Relaxed point defects in SmIO5 (C2/c)

Each is one defect in a periodic cell, named by the atoms that it adds and removes. Nearby atoms may have rearranged, and its site needn't be the most stable one. Unless it was free, the lattice is the bulk crystal's, which may come from another functional.

O in place of one I atom (I9O51Sm10, charge +1, atomic moments summing to 1.7 μB), loosely relaxed in r2SCAN:
70
Lattice="3.2815 6.4733 -6.9053 -4.4891 9.7099 -0.0098 5.6967 6.4733 6.9249" pbc="T T T"
O 3.8 7.275 -5.762
O 2.353 7.122 -5.276
Sm 2.364 9.609 -5.054
O -0.016 12.833 -4.295
O 4.493 9.63 -4.227
O 1.787 17.587 -3.703
O 1.86 4.656 -3.626
O 1.839 11.168 -3.555
I 1.694 6.508 -3.381
I 1.557 12.997 -3.445
O 1.351 14.838 -3.341
O 1.519 8.333 -3.13
O -0.973 9.815 -3.122
O 3.39 6.587 -2.799
O 3.164 13.184 -2.635
Sm 0.935 3.515 -1.801
Sm 5.172 13.244 -1.794
O 0.918 5.971 -1.707
O 5.358 9.21 -1.704
Sm 0.744 9.986 -1.692
O 0.747 12.47 -1.726
Sm 0.89 16.47 -1.698
O 5.588 15.674 -1.631
O 3.028 16.223 -1.07
O -1.567 6.502 -0.805
O 2.836 9.698 -0.819
O 7.006 11.878 -0.835
O -1.629 13.082 -0.74
O 8.166 12.185 -0.376
O 4.517 11.558 -0.261
O 0.143 8.325 -0.151
O 0.239 14.791 -0.175
O 4.684 18.06 -0.24
I 0.019 6.466 0.045
I 4.441 9.714 -0.008
I -0.003 12.961 0.037
I 4.499 16.223 -0.009
O 0.459 1.612 0.161
O -0.111 4.602 0.198
O 4.364 7.862 0.204
O -0.275 11.106 0.222
O 4.363 14.36 0.165
O 4.353 20.783 0.154
O 1.631 6.426 0.848
O 1.619 12.776 0.798
O 6.031 9.723 0.852
O 6.069 16.162 0.902
O 3.44 16.684 1.516
O -0.843 6.984 1.745
O 3.559 10.204 1.704
Sm 3.714 12.69 1.71
O -0.823 13.487 1.723
Sm 3.609 19.112 1.69
Sm 3.764 6.229 1.776
Sm -0.616 9.451 1.846
O 5.855 12.937 2.593
O 1.235 16.085 2.823
O 1.246 9.626 2.865
O 3.092 14.31 3.132
O 3.061 7.871 3.284
I 2.844 3.255 3.46
I 2.949 9.717 3.513
I 2.934 16.145 3.5
O 2.632 5.097 3.632
O 2.796 18.024 3.646
O 2.795 11.55 3.696
O 4.635 9.763 4.156
O 0.004 13.034 4.182
Sm 2.097 13.312 5.12
O 2.5 15.71 5.2

O in place of one I atom (I9O51Sm10, charge +3), loosely relaxed in r2SCAN:
70
Lattice="3.2815 6.4733 -6.9053 -4.4891 9.7099 -0.0098 5.6967 6.4733 6.9249" pbc="T T T"
O -0.17 14.5 -6.449
O 2.176 6.987 -5.375
Sm 2.677 9.521 -4.909
O 4.767 9.671 -4.426
O -0.049 12.865 -4.324
O 1.727 4.634 -3.691
O 1.706 11.071 -3.638
O 1.916 17.561 -3.627
I 1.524 12.926 -3.452
I 1.524 6.495 -3.421
O 1.426 14.772 -3.27
O 3.314 6.644 -3.163
O 1.409 8.339 -3.185
O 3.133 12.958 -2.611
O -1.365 9.689 -2.529
O 5.107 9.219 -1.88
Sm 0.917 3.516 -1.819
O 0.552 12.418 -1.825
Sm 5.149 13.204 -1.85
O 5.114 15.707 -1.838
Sm 0.69 16.449 -1.79
Sm 0.733 9.946 -1.653
O 1.12 5.956 -1.61
O -1.481 6.428 -0.885
O 2.828 9.927 -0.652
O 2.711 16.405 -0.725
O -1.77 12.903 -0.517
O -0.001 14.768 -0.289
O 4.775 11.57 -0.229
O 4.832 17.984 -0.224
O 0.184 8.246 -0.127
I 4.52 9.72 -0.052
O 7.044 14.882 -0.069
I 4.361 16.208 -0.106
I -0.035 12.932 0.021
I 0.045 6.398 0.079
O 4.27 7.89 0.139
O 4.278 14.383 0.108
O -0.107 4.527 0.221
O -3.723 9.293 0.159
O -0.135 11.086 0.29
O 6.233 9.591 0.532
O 1.697 12.922 0.508
O -2.837 10.135 0.559
O 6.87 13.553 0.55
O 6.332 15.888 0.644
O 1.603 6.338 0.978
Sm 3.637 12.652 1.621
Sm 3.747 6.22 1.739
O -0.878 6.917 1.749
O 4.021 16.652 1.725
Sm 3.625 19.08 1.708
Sm -0.639 9.396 1.828
O 3.975 10.186 1.828
O -0.479 13.453 1.888
O 1.451 16.184 2.207
O 1.445 9.488 2.485
O 5.539 12.868 2.908
O 3.039 14.288 3.099
O 3.206 7.854 3.384
I 2.965 9.706 3.443
I 2.803 16.118 3.413
O 2.653 11.536 3.546
I -1.502 12.94 3.496
O 2.722 18.016 3.55
O 2.8 5.08 3.716
O 4.437 9.864 4.479
O -0.013 12.97 4.514
O 1.711 15.664 4.812
Sm 2.186 13.233 5.052

O in place of one I atom (I9O51Sm10, charge -1, atomic moments summing to 1.7 μB), loosely relaxed in r2SCAN:
70
Lattice="3.2815 6.4733 -6.9053 -4.4891 9.7099 -0.0098 5.6967 6.4733 6.9249" pbc="T T T"
O -0.385 15.246 -5.97
O 2.228 6.988 -5.087
Sm 2.38 9.324 -5.128
O 4.572 9.663 -4.382
O 0.006 12.86 -4.239
O 1.789 17.562 -3.678
O 1.746 4.618 -3.63
O 1.795 11.077 -3.607
I 1.62 6.498 -3.466
I 1.626 12.917 -3.437
O 1.472 14.778 -3.244
O 1.432 8.336 -3.089
O 3.262 6.531 -2.658
O -1.329 9.786 -2.616
O 3.24 13.02 -2.596
O 5.123 9.212 -1.829
O 5.202 15.744 -1.835
Sm 0.825 3.487 -1.741
Sm 0.719 9.947 -1.694
O 0.7 12.423 -1.741
Sm 5.331 13.296 -1.743
Sm 0.778 16.447 -1.721
O 0.931 5.913 -1.601
O -1.589 6.455 -0.797
O 2.819 9.969 -0.682
O 2.825 16.267 -0.725
O -1.707 12.942 -0.629
O 4.792 11.597 -0.226
O 0.091 14.766 -0.236
O 4.607 18.103 -0.25
O 0.186 8.251 -0.15
I 0.024 6.39 0.021
I 4.486 9.758 -0.027
I -0.013 12.93 0.025
I 4.484 16.27 0.006
O 4.233 7.925 0.166
O 4.4 14.4 0.175
O -0.142 4.552 0.251
O -2.535 9.019 0.256
O -0.184 11.089 0.281
O 4.521 20.785 0.302
O 6.175 9.584 0.608
O 1.66 12.877 0.692
O 6.169 16.223 0.657
O 1.596 6.355 0.922
Sm 3.69 6.239 1.73
Sm 3.719 12.729 1.694
O -0.838 6.939 1.77
Sm -0.698 9.393 1.806
O 3.857 10.264 1.772
O -0.672 13.47 1.812
O 3.846 16.721 1.761
Sm 3.628 19.123 1.768
O 1.344 16.159 2.29
O 1.355 9.607 2.504
O 5.572 12.865 2.946
O 3.033 14.329 3.127
O 3.117 7.926 3.271
I 2.89 9.775 3.448
I 2.842 3.243 3.457
I 2.751 16.153 3.453
O 2.609 11.602 3.577
O 2.617 18.031 3.606
O 2.701 5.102 3.687
O 4.451 9.94 4.313
O -0.094 12.981 4.373
O 1.772 15.682 4.883
Sm 2.088 13.349 5.135
O 4.217 7.549 6.037
O 5.189 8.328 6.478

O in place of one I atom (I9O51Sm10, charge -3), loosely relaxed in r2SCAN:
70
Lattice="3.2815 6.4733 -6.9053 -4.4891 9.7099 -0.0098 5.6967 6.4733 6.9249" pbc="T T T"
O -0.51 15.406 -6.16
Sm 2.376 9.235 -5.2
O 2.13 6.918 -5.076
O 4.563 9.667 -4.352
O 0.085 12.843 -4.227
O 1.774 17.562 -3.681
O 1.72 4.586 -3.606
O 1.832 11.038 -3.595
I 1.581 6.45 -3.434
I 1.71 12.887 -3.409
O 1.508 14.757 -3.227
O 1.402 8.292 -3.072
O 3.255 6.518 -2.67
O -1.291 9.828 -2.673
O 3.289 12.988 -2.543
O 5.166 9.211 -1.804
O 5.139 15.773 -1.838
Sm 0.73 3.382 -1.689
Sm 0.73 9.935 -1.702
O 0.715 12.408 -1.729
Sm 0.773 16.437 -1.742
O 0.958 5.856 -1.582
Sm 5.602 13.347 -1.612
O -1.537 6.391 -0.821
O 2.84 9.962 -0.714
O -1.709 12.957 -0.657
O 2.793 16.291 -0.71
O -0.452 1.888 -0.404
O 4.61 18.115 -0.28
O 0.217 8.222 -0.164
O 4.803 11.599 -0.197
O 0.103 14.765 -0.24
I 0.056 6.365 0.03
I 4.495 9.764 -0.012
I -0.021 12.925 0.01
I 4.468 16.292 -0.005
O 4.232 7.923 0.16
O 4.382 14.429 0.205
O 4.476 20.739 0.235
O -0.119 4.543 0.302
O -2.474 8.866 0.271
O -0.199 11.087 0.26
O 6.165 9.577 0.666
O 1.643 12.87 0.709
O 6.142 16.262 0.682
O 1.655 6.339 0.886
Sm 3.697 6.248 1.745
Sm -0.842 9.354 1.726
O 3.793 10.276 1.749
Sm 3.7 12.738 1.7
O 3.82 16.782 1.737
Sm 3.718 19.221 1.749
O -0.738 6.898 1.795
O -0.693 13.472 1.792
O 1.343 16.17 2.278
O 1.265 9.646 2.507
O 5.518 12.819 3.009
O 3.056 14.372 3.114
O 3.071 7.949 3.24
I 2.812 9.802 3.435
I 2.77 16.198 3.421
I 2.852 3.247 3.461
O 2.572 11.639 3.575
O 2.622 18.059 3.586
O 2.727 5.106 3.691
O 4.389 9.957 4.286
O -0.065 12.979 4.346
O 1.8 15.743 4.858
Sm 2.13 13.438 5.209
O 4.133 7.597 6.084

O in place of one I atom (I9O51Sm10, charge -5), loosely relaxed in r2SCAN:
70
Lattice="3.2815 6.4733 -6.9053 -4.4891 9.7099 -0.0098 5.6967 6.4733 6.9249" pbc="T T T"
O -0.234 14.301 -6.332
Sm 2.535 9.347 -5.225
O 2.926 7.001 -4.802
O -0.033 12.563 -4.054
O 4.399 9.894 -3.978
O 1.466 17.56 -3.868
O 2.047 4.696 -3.583
O 1.965 11.076 -3.59
I 1.659 12.923 -3.513
I 1.833 6.523 -3.371
O 1.229 14.695 -3.252
O 1.531 8.352 -3.171
O -0.953 9.857 -2.991
O 3.326 13.167 -2.783
O 3.258 6.648 -2.233
Sm 0.933 16.389 -1.764
O 0.843 5.907 -1.733
Sm 0.871 9.979 -1.681
Sm 5.326 13.231 -1.735
Sm 0.908 3.448 -1.643
O 5.525 9.171 -1.624
O 1.088 12.418 -1.579
O 5.561 15.676 -1.544
O -1.545 6.508 -0.961
O -1.382 13.346 -1.043
O 3.024 16.317 -0.967
O 2.996 9.765 -0.825
O 3.228 20.742 -0.828
O 7.198 13.311 -0.541
O 0.215 8.288 -0.31
O 4.724 11.566 -0.17
O 4.784 18.056 -0.219
I 0.005 6.493 -0.022
I 0.047 12.927 -0.007
O 0.47 14.773 -0.026
O 0.706 2.089 0.118
I 4.579 9.712 0.054
O -0.492 11.135 0.058
O 7.722 12.154 0.087
I 4.528 16.238 0.052
O -0.168 4.641 0.206
O 4.41 7.859 0.249
O 4.249 14.382 0.228
Sm -2.865 9.909 0.746
O 1.631 6.4 0.834
O 6.099 9.627 1.013
O 1.543 12.608 0.985
O 6.063 16.106 1.003
Sm 3.879 19.549 1.519
O -0.948 6.904 1.64
O -1.044 13.472 1.588
O 3.5 16.784 1.589
O 3.631 10.255 1.707
Sm 3.741 6.231 1.777
Sm 3.798 12.721 1.834
O 5.943 12.894 2.616
O 1.234 9.715 2.899
O 1.247 16.142 2.89
O 3.103 14.416 3.222
O 3.071 7.893 3.281
I -1.641 12.913 3.415
I 2.886 9.773 3.526
I 2.971 16.281 3.516
O 2.878 5.075 3.705
O 2.85 11.64 3.74
O 2.837 18.115 3.65
O 0.075 12.733 3.924
O 4.579 9.783 4.199
Sm 2.02 13.503 5.315
O 2.525 15.887 5.274

O in place of one I atom (I9O51Sm10, charge -7), loosely relaxed in r2SCAN:
70
Lattice="3.2815 6.4733 -6.9053 -4.4891 9.7099 -0.0098 5.6967 6.4733 6.9249" pbc="T T T"
O -0.193 14.326 -6.29
Sm 2.576 9.349 -5.211
O 2.891 7.005 -4.763
O 4.432 9.904 -4.207
O -0.027 12.523 -4.103
O 1.365 17.253 -4.009
O 2.046 4.703 -3.575
O 1.958 11.046 -3.57
I 1.643 12.879 -3.509
I 1.809 6.527 -3.343
O 1.204 14.622 -3.231
O 1.499 8.345 -3.123
O -0.939 9.884 -2.982
O 3.295 13.136 -2.778
O 3.222 6.641 -2.189
Sm 0.933 16.443 -1.867
Sm 5.334 13.169 -1.771
O 0.815 5.902 -1.727
Sm 0.914 3.429 -1.633
Sm 0.883 9.968 -1.626
O 1.076 12.373 -1.621
O 5.545 15.661 -1.544
O 5.441 9.185 -1.424
O -1.358 13.326 -1.135
O 3.009 16.353 -0.975
O -1.556 6.517 -0.939
O 3.231 20.72 -0.755
O 2.921 9.758 -0.675
O 7.109 13.287 -0.465
O 0.172 8.28 -0.267
O 4.778 18.068 -0.239
O 4.686 11.556 -0.122
I 0.061 12.956 -0.063
O 0.505 14.783 -0.133
I -0.018 6.477 -0.007
O -0.464 11.159 0.044
I 4.518 16.249 0.041
O 0.692 2.055 0.08
I 4.566 9.682 0.127
O 7.823 12.203 0.111
O -0.206 4.635 0.185
O 4.217 14.405 0.229
O 4.355 7.849 0.378
O 1.611 6.382 0.816
Sm -2.814 9.936 0.866
O 1.579 12.631 0.905
O 6.055 16.112 0.986
O 6.053 9.658 1.172
O -0.987 13.502 1.452
Sm 3.869 19.586 1.493
O 3.509 16.796 1.585
O -0.944 6.858 1.662
Sm 3.758 6.206 1.767
O 3.609 10.275 1.779
Sm 3.765 12.714 1.811
O 5.922 12.887 2.642
O 1.226 9.774 2.945
O 1.277 16.15 2.861
O 3.16 14.439 3.183
O 3.05 7.916 3.264
I -1.543 12.907 3.364
I 2.891 9.781 3.546
I 2.993 16.29 3.504
O 2.882 5.204 3.63
O 2.847 18.123 3.645
O 2.918 11.64 3.78
O 0.356 12.953 3.77
O 4.58 9.738 4.246
O 2.518 15.889 5.238
Sm 2.014 13.518 5.258

O in place of one I atom (I9O51Sm10, charge +2, atomic moments summing to 0.9 μB), loosely relaxed in r2SCAN:
70
Lattice="3.2815 6.4733 -6.9053 -4.4891 9.7099 -0.0098 5.6967 6.4733 6.9249" pbc="T T T"
O -0.531 14.166 -6.552
O -0.655 15.563 -6.543
O 2.136 7.05 -5.328
Sm 2.683 9.516 -4.909
O 4.77 9.681 -4.421
O -0.064 12.751 -4.195
O 1.773 4.668 -3.695
O 1.801 11.069 -3.591
O 1.913 17.57 -3.622
I 1.533 6.516 -3.403
I 1.543 12.92 -3.442
O 1.393 14.762 -3.275
O 3.323 6.717 -3.177
O 1.388 8.355 -3.165
O -1.3 9.78 -2.652
O 3.19 13.034 -2.675
Sm 0.931 3.516 -1.853
O 5.103 9.232 -1.882
O 5.121 15.7 -1.857
O 0.671 12.41 -1.754
Sm 5.179 13.214 -1.84
Sm 0.686 16.454 -1.798
Sm 0.706 9.952 -1.653
O 1.203 5.967 -1.579
O -1.405 6.406 -0.976
O 2.719 16.401 -0.78
O 2.822 9.944 -0.651
O -1.741 12.901 -0.562
O 0.016 14.77 -0.293
O 4.846 17.991 -0.29
O 4.769 11.586 -0.228
O 0.195 8.248 -0.116
O 7.031 14.875 -0.082
I 4.361 16.23 -0.129
I 4.512 9.734 -0.047
I -0.019 12.936 0.029
I 0.056 6.395 0.068
O 4.252 7.898 0.123
O 4.277 14.401 0.095
O -0.085 4.519 0.22
O -0.138 11.095 0.307
O 6.224 9.587 0.523
O 1.692 12.935 0.589
O 6.835 13.573 0.577
O 6.336 15.922 0.621
O -2.866 9.725 0.786
O 1.584 6.344 1.022
Sm 3.649 12.679 1.647
Sm 3.688 19.139 1.633
Sm 3.775 6.236 1.741
O -0.956 6.904 1.706
O 4.021 16.696 1.664
Sm -0.671 9.39 1.823
O 3.98 10.197 1.824
O -0.512 13.472 1.873
O 1.468 16.203 2.161
O 1.447 9.502 2.473
O 5.539 12.852 2.958
O 3.068 14.331 3.078
O 3.208 7.86 3.373
I 2.96 9.718 3.443
I 2.801 16.162 3.398
I -1.497 12.947 3.501
O 2.703 18.06 3.508
O 2.663 11.545 3.554
O 2.799 5.089 3.713
O 4.438 9.858 4.477
O -0.003 12.985 4.497
O 1.785 15.727 4.811
Sm 2.204 13.332 5.063

O in place of one I atom (I9O51Sm10, charge -2, atomic moments summing to 0.9 μB), loosely relaxed in r2SCAN:
70
Lattice="3.2815 6.4733 -6.9053 -4.4891 9.7099 -0.0098 5.6967 6.4733 6.9249" pbc="T T T"
O -0.456 15.41 -6.138
Sm 2.371 9.262 -5.174
O 2.187 6.936 -5.078
O 4.56 9.66 -4.358
O 0.07 12.866 -4.258
O 1.783 17.561 -3.683
O 1.733 4.589 -3.6
O 1.817 11.049 -3.602
I 1.595 6.463 -3.449
I 1.68 12.898 -3.422
O 1.511 14.767 -3.23
O 1.411 8.307 -3.087
O 3.251 6.523 -2.654
O -1.291 9.82 -2.652
O 3.268 12.988 -2.546
O 5.123 15.771 -1.854
O 5.157 9.211 -1.807
Sm 0.761 3.413 -1.71
Sm 0.733 9.932 -1.693
O 0.693 12.414 -1.746
Sm 5.482 13.325 -1.665
Sm 0.771 16.444 -1.736
O 0.937 5.869 -1.6
O -1.564 6.391 -0.798
O 7.407 14.015 -0.833
O 2.837 9.964 -0.69
O 2.796 16.295 -0.706
O -1.715 12.949 -0.645
O 4.597 18.123 -0.263
O 0.197 8.228 -0.162
O 4.801 11.598 -0.201
O 0.095 14.765 -0.242
I 0.046 6.367 0.026
I 4.502 9.762 -0.011
I -0.024 12.927 0.014
I 4.469 16.29 0
O 4.242 7.926 0.171
O -2.469 8.871 0.238
O 4.378 14.425 0.192
O -0.118 4.533 0.283
O -0.194 11.089 0.269
O 4.46 20.827 0.257
O 6.179 9.583 0.649
O 1.649 12.873 0.691
O 6.154 16.257 0.652
O 1.645 6.342 0.883
Sm 3.701 6.245 1.744
Sm 3.707 12.743 1.697
O -0.744 6.911 1.797
Sm -0.772 9.374 1.762
O 3.836 10.275 1.774
O -0.687 13.474 1.796
O 3.834 16.762 1.754
Sm 3.683 19.193 1.76
O 1.346 16.16 2.304
O 1.311 9.648 2.481
O 5.541 12.831 2.973
O 3.052 14.358 3.138
O 3.07 7.945 3.245
I 2.84 9.797 3.44
I 2.772 16.189 3.445
I 2.847 3.245 3.458
O 2.589 11.631 3.579
O 2.632 18.058 3.589
O 2.714 5.103 3.687
O 4.393 9.936 4.326
O -0.069 12.979 4.344
O 1.812 15.73 4.894
Sm 2.109 13.404 5.187
O 5.199 8.288 6.499

O in place of one I atom (I9O51Sm10, charge -4, atomic moments summing to 0.9 μB), loosely relaxed in r2SCAN:
70
Lattice="3.2815 6.4733 -6.9053 -4.4891 9.7099 -0.0098 5.6967 6.4733 6.9249" pbc="T T T"
O -0.648 14.255 -6.436
Sm 2.48 9.246 -5.284
O 2.984 6.907 -4.723
O 4.379 9.788 -4.1
O 0.043 12.564 -4.02
O 1.534 17.531 -3.849
O 2.028 11.061 -3.572
O 2.025 4.628 -3.524
I 1.732 12.894 -3.472
I 1.824 6.469 -3.339
O 1.533 8.305 -3.17
O 1.288 14.66 -3.218
O -0.939 9.851 -3.01
O 3.393 13.165 -2.782
O 3.188 6.574 -2.129
O 0.721 5.878 -1.756
Sm 0.899 16.375 -1.779
O 5.378 9.164 -1.704
Sm 0.901 9.942 -1.663
Sm 5.357 13.233 -1.746
Sm 0.951 3.415 -1.578
O 1.167 12.388 -1.566
O 5.44 15.687 -1.62
O 7.495 12.08 -1.253
O -1.33 13.283 -1.049
O 2.951 16.258 -0.953
O -1.65 6.478 -0.834
O 2.96 9.713 -0.656
O 0.142 8.245 -0.328
O 4.7 11.572 -0.224
O 7.851 12.857 -0.194
O 7.111 14.027 -0.171
O 4.649 18.046 -0.245
I -0.036 6.453 -0.005
I 4.628 9.714 0.043
I 0.098 12.895 -0.001
O 0.48 14.747 -0.022
I 4.473 16.221 0.027
O 0.771 1.989 0.142
O -0.403 11.105 0.064
O -0.183 4.606 0.231
O 4.274 14.363 0.214
O 4.545 7.873 0.325
Sm -2.898 9.774 0.74
O 6.31 9.758 0.711
O 1.614 6.384 0.801
O 1.587 12.611 1.009
O 6.011 16.202 0.969
O -0.991 13.436 1.598
O 3.452 16.721 1.6
O -0.964 6.917 1.668
Sm 3.881 19.28 1.725
Sm 3.736 6.199 1.751
O 3.932 10.239 1.798
Sm 3.816 12.69 1.816
O 6 12.841 2.55
O 1.39 9.688 2.702
O 1.247 16.024 2.957
O 3.156 14.342 3.245
O 3.142 7.853 3.321
I 2.797 3.181 3.38
I 2.951 9.743 3.527
I 2.984 16.192 3.536
O 2.758 5.051 3.629
O 2.881 11.605 3.744
O 2.793 18.035 3.686
O -0.015 12.83 4.055
O 4.578 9.738 4.336
Sm 1.975 13.415 5.288
O 2.587 15.783 5.294

Sm in place of one O atom (I10O49Sm11, charge +1), loosely relaxed in r2SCAN:
70
Lattice="3.2815 6.4733 -6.9053 -4.4891 9.7099 -0.0098 5.6967 6.4733 6.9249" pbc="T T T"
Sm 2.504 9.461 -5.25
O 2.705 6.979 -5.117
O 4.679 9.535 -4.527
O 0.212 12.944 -4.507
O 1.975 11.237 -3.768
O 1.934 4.609 -3.661
I 1.643 6.452 -3.532
I 1.711 13.083 -3.511
O 1.8 17.53 -3.458
I 1.629 19.396 -3.457
O 1.351 8.301 -3.433
O 1.371 14.885 -3.21
O 3.135 6.633 -2.525
O 3.147 13.137 -2.43
O -1.421 9.529 -2.323
Sm 0.748 10.131 -2.131
O 0.61 5.89 -1.962
O 5.036 9.272 -1.904
O 0.547 12.495 -1.944
O 5.076 15.705 -1.755
Sm 0.87 3.488 -1.738
Sm 5.289 13.264 -1.734
Sm 0.733 16.433 -1.558
O 2.325 9.607 -0.834
O -1.756 6.624 -0.667
O -1.691 12.933 -0.554
O 7.228 13.072 -0.613
O 2.768 16.308 -0.461
O 0.121 1.857 -0.249
O 4.719 11.705 -0.175
O 0.223 14.628 -0.175
I -0.018 6.463 -0.136
I 0.038 12.788 -0.057
O 4.658 18.017 -0.139
I 4.697 9.84 -0.044
O -0.213 4.67 0.125
O -0.149 10.929 0.08
I 4.484 16.188 0.097
O 4.295 20.858 0.238
O 4.19 7.659 0.327
O 4.323 14.356 0.26
O -2.818 9.645 0.488
O 1.736 12.642 0.531
O 6.367 9.629 0.567
O 6.205 16.087 0.642
O 1.796 6.188 0.692
Sm 2.074 8.44 0.904
Sm 3.886 5.933 1.779
O -0.549 7.21 1.848
Sm -1.09 9.648 1.835
Sm 3.649 12.694 1.763
Sm 3.778 19.145 1.782
O 3.598 10.206 1.93
O -0.472 13.207 1.876
O 4.029 16.642 1.985
O 5.831 12.748 2.417
O 1.404 16.314 2.464
O 1.166 9.718 2.665
O 2.929 7.929 3.208
O 2.882 14.323 3.237
I 2.856 16.168 3.511
O 2.614 5.062 3.592
I 2.81 9.801 3.606
O 2.843 18.023 3.746
O 2.616 11.623 3.787
O 4.377 9.762 4.489
O -0.165 13.054 4.456
O 1.674 15.718 5.026
Sm 1.952 13.249 5.253
I 5.639 6.495 6.883

Sm in place of one O atom (I10O49Sm11, charge +3), loosely relaxed in r2SCAN:
70
Lattice="3.2815 6.4733 -6.9053 -4.4891 9.7099 -0.0098 5.6967 6.4733 6.9249" pbc="T T T"
O 2.335 7.021 -5.324
Sm 2.664 9.478 -5.176
O -0.091 12.938 -4.199
O 4.551 9.625 -3.998
O 1.717 4.427 -3.696
O 1.787 11.144 -3.7
O 1.867 17.608 -3.571
I 1.528 6.619 -3.547
I 1.667 12.948 -3.547
O 1.377 8.458 -3.368
I 1.734 19.471 -3.349
O 1.282 14.847 -3.209
O 3.207 13.147 -2.677
O -1.287 9.737 -2.456
Sm -0.931 14.266 -2.54
Sm 0.48 3.43 -1.821
O 0.653 12.538 -1.793
Sm 0.781 10.002 -1.731
Sm 5.273 13.201 -1.704
O 5.38 15.657 -1.661
O 1.189 5.987 -1.547
O 5.662 9.316 -1.513
Sm 1.323 16.618 -1.508
O 2.981 9.846 -1.161
O -1.397 6.545 -0.963
O 7.306 13.016 -0.883
O -1.672 13.001 -0.803
O 0.03 14.844 -0.38
O 3.005 16.062 -0.449
O 0.157 1.809 -0.283
O 4.677 17.971 -0.21
O 0.295 8.328 -0.13
O 4.646 11.539 -0.112
I 0.137 6.468 -0.006
O 4.177 7.831 -0.016
I 4.358 9.709 -0.016
I -0.025 12.972 0.083
I 4.731 16.142 0.138
O -0.114 4.631 0.194
O 4.223 20.779 0.166
O -0.112 11.155 0.279
O 4.631 14.31 0.377
O 1.644 13.078 0.698
O 6.395 16.231 0.746
O -2.978 9.589 0.771
O 1.559 6.38 1.087
O 5.775 9.493 1.086
O 3.174 10.148 1.509
Sm 3.446 19.053 1.577
O -1.01 7.026 1.663
Sm -0.932 9.481 1.67
Sm 3.595 12.659 1.735
O -0.862 13.525 1.685
Sm 3.724 6.298 1.769
O 4 16.677 1.89
O 1.386 16.146 2.477
O 0.954 9.527 2.881
O 5.561 12.808 2.894
O 2.927 7.87 3.245
O 3.056 14.326 3.27
I 2.661 9.696 3.399
I 2.902 16.162 3.479
O 2.508 11.534 3.584
O 2.767 5.118 3.687
O 2.724 18.005 3.68
O 4.381 9.868 3.929
O 0.145 13.064 4.134
O 1.923 15.628 5.117
Sm 2.15 13.189 5.229
I 5.615 6.44 6.839

Sm in place of one O atom (I10O49Sm11, charge -1), loosely relaxed in r2SCAN:
70
Lattice="3.2815 6.4733 -6.9053 -4.4891 9.7099 -0.0098 5.6967 6.4733 6.9249" pbc="T T T"
Sm 2.468 9.481 -5.255
O 2.727 7.036 -5.124
O 4.596 9.602 -4.451
O 0.201 12.826 -4.499
O 1.912 4.623 -3.744
O 2.012 11.164 -3.741
I 1.602 6.456 -3.557
I 1.677 12.976 -3.462
O 1.773 17.571 -3.529
O 1.356 8.318 -3.419
I 6.088 9.718 -3.435
O 1.309 14.795 -3.216
O 3.108 6.618 -2.557
O -1.356 9.835 -2.442
O 3.154 13.136 -2.435
O 0.539 5.944 -2.08
Sm 0.878 9.996 -1.953
O 5.038 9.234 -1.879
O 0.615 12.385 -1.948
Sm 0.846 3.564 -1.788
Sm 5.29 13.276 -1.73
O 5.023 15.706 -1.737
Sm 0.711 16.402 -1.605
O 2.762 9.853 -0.838
O -1.772 13.207 -0.686
O 7.278 13.069 -0.64
O -1.91 6.598 -0.533
O 2.738 16.324 -0.534
O 0.094 1.931 -0.279
O 4.751 11.704 -0.21
O 4.657 18.011 -0.185
I -0.141 6.485 -0.061
I 4.803 9.835 -0.052
O 0.287 14.581 -0.146
I -0.013 0.103 -0.029
O 0.178 9.176 0.036
I -0.056 12.771 -0.027
O -0.208 4.672 0.137
I 4.436 16.197 0.071
O 4.265 7.632 0.231
O 6.596 9.677 0.294
O 4.253 14.369 0.253
O 4.425 20.946 0.293
O -2.766 9.843 0.488
O 1.685 12.572 0.68
O 6.141 16.066 0.67
O 1.784 6.387 0.779
Sm 2.138 8.618 0.897
Sm 3.793 5.979 1.731
Sm 3.602 12.695 1.745
Sm 3.786 19.17 1.737
O -0.596 7.107 1.902
Sm -1.075 9.492 1.858
O -0.602 13.338 1.942
O 3.907 16.696 1.898
O 3.626 10.268 2.054
O 5.864 12.816 2.281
O 1.344 16.154 2.513
O 1.152 9.776 2.72
O 2.919 7.985 3.234
O 3.033 14.37 3.321
I 2.849 16.223 3.488
O 2.659 18.08 3.615
O 2.581 5.094 3.658
I 2.786 9.855 3.658
O 2.581 11.68 3.842
O -0.194 13.066 4.475
O 4.289 9.804 4.631
O 1.767 15.767 5.064
Sm 1.894 13.307 5.244
